Relaxed structures from a DFT study of B at the coherent interface of Rh(111) with Ru(0001)

They can include metastable forms and reference structures, such as a clean host or a free molecule. Learned potentials proposed many of the starting structures, and made any amorphous part.

A slab (BRh84Ru48), relaxed in r2SCAN with the first 24 atoms held:
133
Lattice="8.0618 4.6545 0 -8.0618 4.6545 0 0 0 34.64" pbc="T T F"
Ru -0.002 0.003 12.831
Ru -4.033 2.33 12.831
Ru -1.346 2.33 12.831
Ru 1.341 2.33 12.831
Ru 4.029 2.33 12.831
Ru -5.377 4.657 12.831
Ru -2.689 4.657 12.831
Ru -0.002 4.657 12.831
Ru 2.685 4.657 12.831
Ru 5.372 4.657 12.831
Ru -1.346 6.984 12.831
Ru 1.341 6.984 12.831
Rh -2.69 1.555 14.995
Rh -0.002 1.554 14.995
Rh 2.685 1.555 14.995
Rh -6.721 3.882 14.995
Rh -4.033 3.881 14.995
Rh -1.346 3.881 14.995
Rh 1.341 3.881 14.995
Rh 4.029 3.881 14.995
Rh 6.716 3.882 14.995
Rh -2.689 6.209 14.995
Rh -0.002 6.209 14.995
Rh 2.685 6.209 14.995
Ru -2.688 1.555 6.505
Ru -0.001 1.555 6.505
Ru 2.687 1.555 6.505
Ru -6.719 3.882 6.505
Ru -4.032 3.882 6.505
Ru -1.344 3.882 6.505
Ru 1.343 3.882 6.505
Ru 4.03 3.882 6.505
Ru 6.717 3.882 6.505
Ru -2.688 6.21 6.505
Ru -0.001 6.21 6.505
Ru 2.686 6.21 6.505
Ru -0.001 0.003 8.566
Ru -4.032 2.33 8.565
Ru -1.345 2.33 8.565
Ru 1.342 2.33 8.565
Ru 4.029 2.33 8.565
Ru -5.376 4.658 8.566
Ru -2.689 4.657 8.565
Ru -0.001 4.658 8.565
Ru 2.686 4.657 8.565
Ru 5.373 4.658 8.566
Ru -1.345 6.985 8.566
Ru 1.342 6.985 8.566
Ru -2.69 1.554 10.711
Ru -0.003 1.554 10.712
Ru 2.684 1.554 10.712
Ru -6.721 3.881 10.712
Ru -4.034 3.881 10.712
Ru -1.347 3.881 10.711
Ru 1.341 3.881 10.711
Ru 4.028 3.881 10.711
Ru 6.715 3.881 10.712
Ru -2.69 6.208 10.711
Ru -0.003 6.208 10.711
Ru 2.684 6.208 10.712
Rh -1.347 0.778 17.222
Rh 1.34 0.778 17.222
Rh -5.378 3.105 17.225
Rh -2.69 3.105 17.225
Rh -0.003 3.105 17.225
Rh 2.683 3.105 17.225
Rh 5.371 3.105 17.225
Rh -4.035 5.431 17.225
Rh -1.347 5.433 17.225
Rh 1.34 5.433 17.225
Rh 4.028 5.431 17.225
Rh -0.003 7.76 17.222
Rh -1.348 2.328 19.419
Rh 1.338 2.328 19.419
Rh 4.026 2.328 19.416
Rh -5.379 4.655 19.419
Rh -2.692 4.655 19.417
Rh -0.005 4.655 19.416
Rh 2.682 4.655 19.417
Rh 5.369 4.655 19.419
Rh 8.057 4.655 19.416
Rh -1.349 6.983 19.419
Rh 1.339 6.983 19.419
Rh 4.026 6.983 19.416
Rh -0.006 1.55 21.611
Rh 2.678 1.55 21.612
Rh -4.037 3.877 21.613
Rh -1.349 3.88 21.613
Rh 1.337 3.88 21.613
Rh 4.025 3.877 21.613
Rh 6.713 3.88 21.611
Rh -2.695 6.207 21.613
Rh -0.006 6.21 21.612
Rh 2.683 6.206 21.613
Rh 5.372 6.204 21.612
Rh 1.336 8.534 21.611
Rh 1.339 0.776 23.818
Rh -2.701 3.106 23.811
Rh -0.008 3.1 23.819
Rh 2.685 3.106 23.81
Rh 5.368 3.103 23.82
Rh -4.033 5.432 23.81
Rh -1.352 5.422 23.811
Rh 1.336 5.422 23.811
Rh 4.016 5.433 23.811
Rh 6.708 5.431 23.819
Rh -0.008 7.754 23.819
Rh 2.678 7.758 23.819
Rh -1.354 2.319 25.993
Rh 1.339 2.318 25.994
Rh 4.025 2.328 25.994
Rh -5.388 4.66 25.994
Rh -2.696 4.654 25.994
Rh -0.007 4.652 25.995
Rh 2.679 4.653 25.994
Rh 5.372 4.66 25.993
Rh 8.054 4.653 26.003
Rh -1.343 6.982 25.993
Rh 1.328 6.983 25.993
Rh 4.022 6.982 25.995
Rh 2.703 1.564 28.143
Rh -0.011 6.172 28.143
Rh 5.337 6.219 28.143
Rh -0.011 1.647 28.205
Rh 6.623 3.827 28.203
Rh -4.026 3.88 28.156
Rh -1.366 3.888 28.156
Rh 1.344 3.888 28.156
Rh 4.004 3.879 28.157
Rh -2.703 6.188 28.157
Rh 2.681 6.187 28.156
Rh 1.418 8.481 28.205
B 8.05 4.651 29.264

A slab (BRh84Ru48), relaxed in r2SCAN with the first 24 atoms held:
133
Lattice="8.0618 4.6545 0 -8.0618 4.6545 0 0 0 34.64" pbc="T T F"
Ru -0.002 0.003 12.831
Ru -4.033 2.33 12.831
Ru -1.346 2.33 12.831
Ru 1.341 2.33 12.831
Ru 4.029 2.33 12.831
Ru -5.377 4.657 12.831
Ru -2.689 4.657 12.831
Ru -0.002 4.657 12.831
Ru 2.685 4.657 12.831
Ru 5.372 4.657 12.831
Ru -1.346 6.984 12.831
Ru 1.341 6.984 12.831
Rh -2.69 1.555 14.995
Rh -0.002 1.554 14.995
Rh 2.685 1.555 14.995
Rh -6.721 3.882 14.995
Rh -4.033 3.881 14.995
Rh -1.346 3.881 14.995
Rh 1.341 3.881 14.995
Rh 4.029 3.881 14.995
Rh 6.716 3.882 14.995
Rh -2.689 6.209 14.995
Rh -0.002 6.209 14.995
Rh 2.685 6.209 14.995
Ru -2.688 1.555 6.505
Ru -0.001 1.555 6.505
Ru 2.686 1.555 6.505
Ru -6.719 3.882 6.505
Ru -4.032 3.882 6.505
Ru -1.345 3.882 6.505
Ru 1.343 3.882 6.505
Ru 4.03 3.882 6.505
Ru 6.717 3.882 6.505
Ru -2.688 6.21 6.505
Ru -0.001 6.21 6.505
Ru 2.686 6.21 6.505
Ru -0.002 0.003 8.566
Ru -4.032 2.33 8.566
Ru -1.345 2.33 8.566
Ru 1.342 2.33 8.566
Ru 4.029 2.33 8.566
Ru -5.376 4.658 8.566
Ru -2.689 4.658 8.566
Ru -0.002 4.658 8.566
Ru 2.686 4.658 8.566
Ru 5.373 4.658 8.566
Ru -1.345 6.985 8.566
Ru 1.342 6.985 8.566
Ru -2.69 1.554 10.711
Ru -0.003 1.554 10.712
Ru 2.684 1.554 10.712
Ru -6.721 3.881 10.712
Ru -4.034 3.881 10.712
Ru -1.347 3.881 10.712
Ru 1.341 3.881 10.712
Ru 4.028 3.881 10.712
Ru 6.715 3.881 10.712
Ru -2.69 6.208 10.712
Ru -0.003 6.208 10.711
Ru 2.684 6.208 10.712
Rh -1.345 0.778 17.225
Rh 1.341 0.779 17.219
Rh -5.377 3.106 17.225
Rh -2.689 3.106 17.224
Rh -0.002 3.105 17.225
Rh 2.684 3.105 17.225
Rh 5.372 3.106 17.224
Rh -4.034 5.433 17.225
Rh -1.346 5.433 17.225
Rh 1.341 5.434 17.224
Rh 4.029 5.433 17.225
Rh -0.002 7.761 17.225
Rh -0.003 0.002 19.421
Rh -4.034 2.33 19.417
Rh -1.346 2.329 19.418
Rh 1.341 2.33 19.421
Rh 4.028 2.33 19.418
Rh -5.377 4.657 19.421
Rh -2.69 4.657 19.417
Rh -0.003 4.657 19.417
Rh 2.684 4.657 19.417
Rh 5.372 4.657 19.416
Rh -1.346 6.984 19.417
Rh 1.341 6.985 19.418
Rh -2.688 1.551 21.612
Rh -0.001 1.553 21.613
Rh 2.682 1.553 21.613
Rh -6.721 3.884 21.613
Rh -4.033 3.88 21.613
Rh -1.344 3.88 21.612
Rh 1.34 3.883 21.613
Rh 4.024 3.88 21.612
Rh 6.713 3.88 21.613
Rh -2.693 6.206 21.612
Rh -0.004 6.212 21.612
Rh 2.685 6.212 21.612
Rh -1.347 0.781 23.82
Rh 1.339 0.777 23.828
Rh -2.704 3.112 23.8
Rh -0.007 3.102 23.821
Rh 2.686 3.102 23.819
Rh 5.382 3.111 23.8
Rh -4.037 5.436 23.819
Rh -1.348 5.432 23.817
Rh 1.339 5.418 23.8
Rh 4.026 5.432 23.817
Rh -0.001 7.758 23.82
Rh 2.679 7.759 23.821
Rh 0.002 0.005 26.009
Rh -4.037 2.334 25.995
Rh -1.356 2.333 25.975
Rh 1.34 2.323 26.009
Rh 4.034 2.333 25.977
Rh -5.384 4.66 26.009
Rh -2.696 4.657 25.994
Rh -0.001 4.652 25.995
Rh 2.681 4.652 25.994
Rh 5.376 4.656 25.995
Rh -1.346 6.989 25.995
Rh 1.339 6.975 25.975
Rh -1.353 3.883 28.144
Rh 4.026 3.883 28.146
Rh -2.69 6.206 28.146
Rh -0.01 6.203 28.145
Rh 2.683 6.202 28.144
Rh 5.363 6.205 28.145
Rh -0.076 1.593 28.248
Rh 2.748 1.591 28.248
Rh -4.011 3.863 28.154
Rh 1.336 3.911 28.154
Rh 6.684 3.863 28.156
Rh 1.337 8.453 28.248
B 1.334 0.775 29.338

A slab (BRh84Ru48), relaxed in r2SCAN with the first 24 atoms held:
133
Lattice="8.0618 4.6545 0 -8.0618 4.6545 0 0 0 34.64" pbc="T T F"
Ru -0.002 0.003 12.831
Ru -4.033 2.33 12.831
Ru -1.346 2.33 12.831
Ru 1.341 2.33 12.831
Ru 4.029 2.33 12.831
Ru -5.377 4.657 12.831
Ru -2.689 4.657 12.831
Ru -0.002 4.657 12.831
Ru 2.685 4.657 12.831
Ru 5.372 4.657 12.831
Ru -1.346 6.984 12.831
Ru 1.341 6.984 12.831
Rh -2.69 1.555 14.995
Rh -0.002 1.554 14.995
Rh 2.685 1.555 14.995
Rh -6.721 3.882 14.995
Rh -4.033 3.881 14.995
Rh -1.346 3.881 14.995
Rh 1.341 3.881 14.995
Rh 4.029 3.881 14.995
Rh 6.716 3.882 14.995
Rh -2.689 6.209 14.995
Rh -0.002 6.209 14.995
Rh 2.685 6.209 14.995
B 0 0.004 5.307
Ru -0.002 1.655 6.445
Ru -6.633 3.831 6.445
Ru 6.631 3.832 6.446
Ru -2.72 1.573 6.509
Ru 2.718 1.573 6.51
Ru -4.031 3.878 6.504
Ru -1.342 3.886 6.503
Ru 1.339 3.885 6.504
Ru 4.028 3.877 6.504
Ru -2.693 6.21 6.504
Ru -0.001 6.172 6.509
Ru 2.691 6.21 6.503
Ru -0.002 0.003 8.563
Ru -4.035 2.331 8.565
Ru -1.349 2.33 8.566
Ru 1.346 2.329 8.566
Ru 4.033 2.332 8.565
Ru -5.375 4.661 8.566
Ru -2.689 4.658 8.576
Ru -0.002 4.654 8.565
Ru 2.686 4.657 8.576
Ru 5.371 4.661 8.565
Ru -1.343 6.981 8.565
Ru 1.34 6.982 8.566
Ru -2.688 1.553 10.724
Ru -0.004 1.552 10.706
Ru 2.683 1.553 10.724
Ru -6.723 3.881 10.706
Ru -4.037 3.881 10.712
Ru -1.346 3.879 10.713
Ru 1.34 3.878 10.712
Ru 4.031 3.881 10.713
Ru 6.716 3.881 10.706
Ru -2.688 6.21 10.713
Ru -0.003 6.21 10.724
Ru 2.683 6.21 10.713
Rh -1.347 0.779 17.226
Rh 1.341 0.779 17.226
Rh -5.376 3.105 17.226
Rh -2.69 3.106 17.226
Rh -0.003 3.107 17.226
Rh 2.684 3.106 17.226
Rh 5.371 3.105 17.226
Rh -4.034 5.433 17.226
Rh -1.347 5.433 17.226
Rh 1.341 5.433 17.226
Rh 4.028 5.433 17.226
Rh -0.003 7.76 17.226
Rh -1.348 2.329 19.42
Rh 1.339 2.329 19.42
Rh 4.026 2.329 19.42
Rh -5.379 4.656 19.42
Rh -2.692 4.656 19.419
Rh -0.005 4.657 19.42
Rh 2.682 4.656 19.419
Rh 5.369 4.656 19.42
Rh 8.057 4.656 19.419
Rh -1.349 6.983 19.42
Rh 1.339 6.983 19.42
Rh 4.026 6.983 19.42
Rh -0.006 1.553 21.615
Rh 2.681 1.553 21.615
Rh -4.037 3.88 21.615
Rh -1.35 3.88 21.615
Rh 1.338 3.88 21.615
Rh 4.025 3.88 21.615
Rh 6.712 3.88 21.615
Rh -2.693 6.208 21.615
Rh -0.006 6.208 21.615
Rh 2.681 6.208 21.615
Rh 5.369 6.207 21.615
Rh 1.338 8.535 21.615
Rh 1.336 0.777 23.821
Rh -2.695 3.104 23.821
Rh -0.008 3.104 23.821
Rh 2.68 3.104 23.821
Rh 5.367 3.104 23.821
Rh -4.038 5.431 23.821
Rh -1.351 5.431 23.821
Rh 1.336 5.431 23.821
Rh 4.023 5.431 23.821
Rh 6.71 5.431 23.821
Rh -0.007 7.758 23.821
Rh 2.68 7.758 23.821
Rh -1.351 2.328 25.999
Rh 1.336 2.328 25.999
Rh 4.024 2.328 26
Rh -5.382 4.656 25.999
Rh -2.694 4.656 25.999
Rh -0.007 4.656 26
Rh 2.68 4.656 25.999
Rh 5.367 4.656 25.999
Rh 8.055 4.656 25.999
Rh -1.351 6.983 25.999
Rh 1.336 6.983 25.999
Rh 4.024 6.983 26
Rh -0.011 1.551 28.153
Rh 2.677 1.551 28.153
Rh -4.041 3.878 28.153
Rh -1.354 3.878 28.153
Rh 1.333 3.878 28.153
Rh 4.02 3.878 28.153
Rh 6.707 3.878 28.153
Rh -2.698 6.205 28.153
Rh -0.011 6.205 28.153
Rh 2.677 6.205 28.153
Rh 5.364 6.206 28.153
Rh 1.333 8.533 28.153
